Relaxed surfaces of SiBe7N6 (P-4m2)

Miller indices refer to the conventional cell with roughly a = 2.9 Å, c = 11.9 Å. A slab's termination, or an adsorbate's site, needn't be the most stable one. Unless it was free, the lattice is the bulk crystal's, which may come from another functional.

A (001) slab (7 Be, 6 N and 1 Si atoms), relaxed in r2SCAN with the first 6 atoms held:
14
Lattice="2.8954 0 0 0 2.8954 0 0 0 25.4844" pbc="T T F"
Be 1.448 1.448 10.576
Be 0 0 10.926
N 0 1.448 11.691
Be 1.448 1.448 12.792
N 1.448 0 13.787
Si 0 0 14.775
Be 1.448 1.448 7.343
N 0 1.448 7.707
Be 0 0 8.694
N 1.448 0 9.814
N 0 1.448 15.764
Be 1.448 1.448 16.791
N 1.448 0 17.797
Be 0 0 18.172

A (116) slab (56 Be, 48 N and 8 Si atoms), relaxed in r2SCAN:
112
Lattice="4.0947 0 0 0 17.2525 0 0 0 24.0519" pbc="T T F"
N 3.548 4.15 6.732
Be 3.238 5.675 6.666
Be 0.249 2.735 6.795
Be 2.033 8.562 6.94
N 3.132 15.776 6.935
N 3.354 1.487 7.025
N 3.007 7.205 6.989
N 2.876 9.91 7.001
N 3.002 12.825 7.029
Be 2.516 2.991 7.142
Be 3.944 17.151 7.144
Be 3.885 8.712 7.176
Be 3.687 11.298 7.191
Si 3.791 14.309 7.214
Be 0.451 4.317 8.106
Be 2.201 1.258 8.191
N 1.284 2.795 8.17
N 0.949 8.473 8.247
Be 1.978 15.77 8.192
N 0.995 14.286 8.337
N 1.113 0.017 8.406
Be 4.019 7.044 8.358
Be 1.941 7.097 8.423
Be 1.888 9.984 8.442
N 0.864 11.396 8.429
Si 1.917 12.806 8.38
Be 0.172 1.553 8.505
N 0.914 5.766 8.569
Be 0.086 17.062 9.721
N 3.184 1.329 9.765
Be 1.964 5.553 9.799
N 2.957 7.063 9.797
N 2.95 12.826 9.829
Be 2.146 0.029 9.941
Be 2.221 2.814 9.904
N 2.931 9.974 9.898
Si 3.961 11.403 9.879
Be 4.031 14.289 9.856
N 3.121 15.804 9.905
N 2.988 4.297 10.032
Be 3.994 5.732 9.982
Be 3.873 8.526 9.968
Be 2.051 15.594 11.13
Be 4.08 4.098 11.214
N 1.084 17.109 11.213
Be 0.093 1.346 11.309
N 0.935 5.606 11.307
Be 1.905 7.093 11.335
N 0.876 8.536 11.313
Si 1.902 9.962 11.307
N 0.896 11.386 11.292
Be 1.956 12.824 11.264
N 0.992 14.332 11.284
N 1.033 2.821 11.367
Be 0.015 15.849 11.407
Be 2.019 4.351 11.478
Be 2.063 2.621 12.645
Be 4.067 14.118 12.574
Si 3.949 8.508 12.745
N 2.923 9.934 12.739
Be 3.952 11.377 12.717
N 2.983 12.864 12.745
N 3.081 15.648 12.685
Be 2.141 17.124 12.743
N 3.131 1.36 12.838
N 3.039 4.138 12.768
Be 4.003 5.645 12.788
N 2.943 7.084 12.76
Be 2.033 14.372 12.838
Be 0.004 2.876 12.922
N 0.94 14.172 14.02
Be 0.099 1.189 14.111
N 1.074 2.666 14.147
Be 1.825 9.943 14.084
Be 1.946 12.738 14.07
Be 0.174 15.656 14.148
Be 1.983 4.18 14.195
N 0.903 5.644 14.223
Si 1.914 7.066 14.173
N 0.884 8.496 14.154
Be 2.134 1.408 14.331
N 0.91 11.407 14.255
Be 4.011 12.916 14.252
N 1.137 17.141 14.286
N 2.962 12.703 15.483
Be 2.219 16.916 15.547
N 3.16 1.2 15.645
N 2.911 7.074 15.623
Be 3.935 8.486 15.61
Be 3.989 11.372 15.629
N 3.042 4.184 15.715
Si 3.965 5.664 15.672
Be 1.971 11.426 15.694
N 2.997 9.997 15.805
Be 4.026 2.7 15.86
Be 2.498 14.153 15.946
N 3.332 15.675 15.882
Be 0.154 17.212 15.861
Si 1.744 4.161 16.838
Be 1.897 1.319 16.908
Be 1.639 7.172 16.861
Be 1.838 9.758 16.876
Be 0.468 15.479 16.91
N 0.955 5.645 17.023
N 1.306 16.983 17.027
N 1.084 2.694 17.116
N 0.828 8.56 17.051
Be 4.081 9.907 17.112
N 0.96 11.265 17.063
N 1.5 14.32 17.32
Be 2.296 15.735 17.257
Be 1.19 12.794 17.386

A (103) slab (35 Be, 30 N and 5 Si atoms), relaxed in r2SCAN with the first 22 atoms held:
70
Lattice="2.8954 0 0 0 14.9063 0 0 0 24.5123" pbc="T T F"
Be 1.448 5.589 10.406
Be 0 3.235 10.5
Be 1.448 0.881 10.593
Be 0 14.66 11.566
Be 1.448 7.389 11.697
Si 0 9.845 11.676
Be 1.448 12.3 11.656
Be 0 5.029 11.786
N 1.448 0.66 12.216
N 1.448 5.651 12.232
N 0 3.279 12.312
N 0 8.198 12.277
N 1.448 10.648 12.252
N 0 13.195 12.297
Be 1.448 3.902 12.759
Be 0 1.548 12.853
Be 1.448 14.101 12.946
Be 0 12.973 13.919
Be 1.448 5.702 14.05
Si 0 8.158 14.029
Be 1.448 10.613 14.009
Be 0 3.342 14.139
Be 0 3.312 6.841
Si 0 13.082 6.83
Be 1.448 0.709 7.23
Be 0 8.279 7.223
N 1.448 4.014 7.293
Be 1.448 10.524 7.335
N 0 1.645 7.434
N 1.448 8.939 7.537
N 1.448 13.972 7.469
N 0 11.443 7.574
N 0 6.662 7.71
Be 0 5.041 7.982
Be 1.448 7.203 8.061
Be 1.448 2.663 8.176
Be 0 1.457 9.178
Be 1.448 13.97 9.298
Be 1.448 8.987 9.413
Si 0 11.507 9.353
Be 0 6.711 9.458
N 1.448 2.319 9.775
N 0 4.935 9.933
N 1.448 7.334 9.933
N 0 9.872 9.931
N 1.448 12.333 9.876
N 0 14.877 9.903
N 1.448 3.966 14.485
N 0 1.603 14.6
N 0 6.511 14.581
N 1.448 8.986 14.613
N 1.448 13.869 14.557
N 0 11.521 14.701
Be 1.448 2.258 15.124
Be 0 14.858 15.141
Be 1.448 12.399 15.312
Be 0 11.239 16.34
Si 0 6.388 16.377
Be 0 1.735 16.548
Be 1.448 8.808 16.495
N 1.448 7.195 16.841
N 1.448 2.239 16.881
Be 1.448 3.932 16.889
N 0 4.738 16.868
N 1.448 12.215 17.027
N 0 14.833 16.978
N 0 9.844 17.174
Be 0 13.234 17.213
Be 1.448 0.581 17.296
Be 1.448 10.54 17.631

A (101) slab (28 Be, 24 N and 4 Si atoms), relaxed in r2SCAN with the first 21 atoms held:
56
Lattice="2.8954 0 0 0 12.4552 0 0 0 24.9601" pbc="T T F"
N 1.448 3.483 10.576
N 0 9.811 10.6
Be 0 4.545 10.83
Be 1.448 0.247 11.291
Be 0 6.692 11.343
N 0 1.317 11.547
N 1.448 7.436 11.521
Be 1.448 2.401 11.806
Si 0 10.436 12.238
N 0 5.271 12.492
N 1.448 11.397 12.468
Be 1.448 6.016 12.67
Be 0 1.724 13.133
Be 1.448 8.17 13.185
N 1.448 2.81 13.392
N 0 9.138 13.416
Be 0 3.872 13.646
Be 1.448 12.029 14.107
Be 0 6.019 14.16
N 1.448 6.763 14.337
N 0 0.644 14.363
Be 1.448 5.978 6.688
N 0 6.448 6.966
Be 0 3.321 7.465
N 1.448 4.127 7.602
Be 1.448 9.581 7.919
N 0 10.339 7.866
Be 0 7.665 8.092
Be 0 5.348 8.203
N 0 2.012 8.624
Be 1.448 1.019 8.744
N 1.448 8.117 8.765
Be 1.448 3.179 8.941
Si 0 11.083 9.361
N 1.448 12.109 9.643
Be 1.448 6.706 9.722
N 0 5.834 9.775
Be 0 2.432 10.308
Be 1.448 8.815 10.352
Be 1.448 1.705 14.608
Si 0 9.802 15.003
N 0 4.528 15.266
N 1.448 10.763 15.328
Be 1.448 5.254 15.645
Be 1.448 7.502 15.869
Be 0 0.987 15.986
Be 0 3.159 16.068
N 0 8.481 16.148
N 1.448 2.126 16.301
Be 1.448 11.33 17.031
N 1.448 6.228 17.117
N 0 12.453 17.312
Be 0 6.091 17.449
Be 1.448 0.868 17.464
Si 0 9.211 17.688
N 1.448 9.894 18.163

A (100) slab (56 Be, 48 N and 8 Si atoms), relaxed in r2SCAN:
112
Lattice="2.8954 0 0 0 24.228 0 0 0 25.3015" pbc="T T F"
N 1.448 0.494 6.453
Be 0 4.093 6.795
N 1.448 5.001 6.83
N 1.448 9.15 7.014
Be 0 9.799 7.007
Si 0 24.212 7.024
Be 0 6.081 7.212
Be 1.448 7.851 7.911
Be 1.448 19.194 7.952
N 0 15.092 8.071
Be 1.448 16.029 8.078
N 0 3.07 8.197
Be 1.448 4.285 8.315
N 0 10.962 8.336
N 0 19.253 8.297
N 0 7.084 8.422
Be 1.448 14.068 8.388
N 0 23.221 8.433
Be 1.448 2.176 8.518
Be 1.448 10.097 8.481
Be 1.448 22.353 8.8
N 1.448 16.98 9.469
Be 0 8.378 9.563
Si 0 11.994 9.621
N 1.448 13.046 9.649
Be 0 15.948 9.556
Be 0 20.417 9.582
Be 0 18.169 9.679
N 1.448 1.051 9.756
Be 0 3.901 9.836
N 1.448 4.888 9.807
N 1.448 21.219 9.849
Si 0 0.074 9.887
Be 0 6.147 9.881
N 1.448 8.997 9.929
N 0 15.184 11.031
Be 1.448 16.259 11.027
Be 1.448 14.064 11.061
N 0 19.189 11.087
Be 1.448 20.022 11.128
Be 1.448 7.848 11.164
Be 1.448 10.087 11.216
N 0 11.136 11.182
N 0 3.084 11.277
Be 1.448 4.222 11.317
Be 1.448 22.227 11.303
N 0 23.321 11.276
Be 1.448 2.05 11.356
N 0 7.027 11.354
Si 0 12.153 12.544
Be 0 15.955 12.507
N 1.448 17.002 12.496
Be 0 18.161 12.517
Be 0 8.216 12.644
N 1.448 13.155 12.57
N 1.448 21.111 12.586
N 1.448 1.041 12.731
N 1.448 8.997 12.715
Be 0 20.33 12.657
Si 0 0.039 12.757
Be 0 3.841 12.795
N 1.448 4.888 12.805
Be 0 6.047 12.785
Be 1.448 14.164 13.945
N 0 19.141 13.947
Be 1.448 10.113 13.998
N 0 11.207 14.026
N 0 15.198 14.025
Be 1.448 16.336 13.984
Be 1.448 19.962 14.138
Be 1.448 22.201 14.086
N 0 23.25 14.119
Be 1.448 1.95 14.24
N 0 7.075 14.215
Be 1.448 7.908 14.173
N 0 3.07 14.271
Be 1.448 4.145 14.274
Si 0 12.188 15.414
Be 0 18.261 15.42
N 1.448 21.111 15.372
N 1.448 9.105 15.453
N 1.448 13.165 15.546
Be 0 16.015 15.466
N 1.448 17.002 15.494
Be 0 6.055 15.622
N 1.448 0.932 15.653
Be 0 3.834 15.746
Be 0 8.303 15.72
Be 0 20.492 15.739
Si 0 24.108 15.681
N 1.448 4.866 15.832
Be 1.448 10.239 16.502
Be 1.448 14.29 16.784
Be 1.448 22.211 16.821
Be 1.448 1.954 16.914
N 0 11.107 16.868
N 0 19.198 16.88
N 0 7.139 17.004
Be 1.448 16.399 16.987
N 0 23.076 16.965
N 0 15.184 17.104
N 0 2.978 17.23
Be 1.448 3.915 17.223
Be 1.448 7.08 17.35
Be 1.448 19.965 17.391
Be 0 18.195 18.09
Si 0 12.098 18.277
N 1.448 21.264 18.288
Be 0 21.913 18.294
Be 0 16.207 18.506
N 1.448 17.115 18.471
N 1.448 12.608 18.848
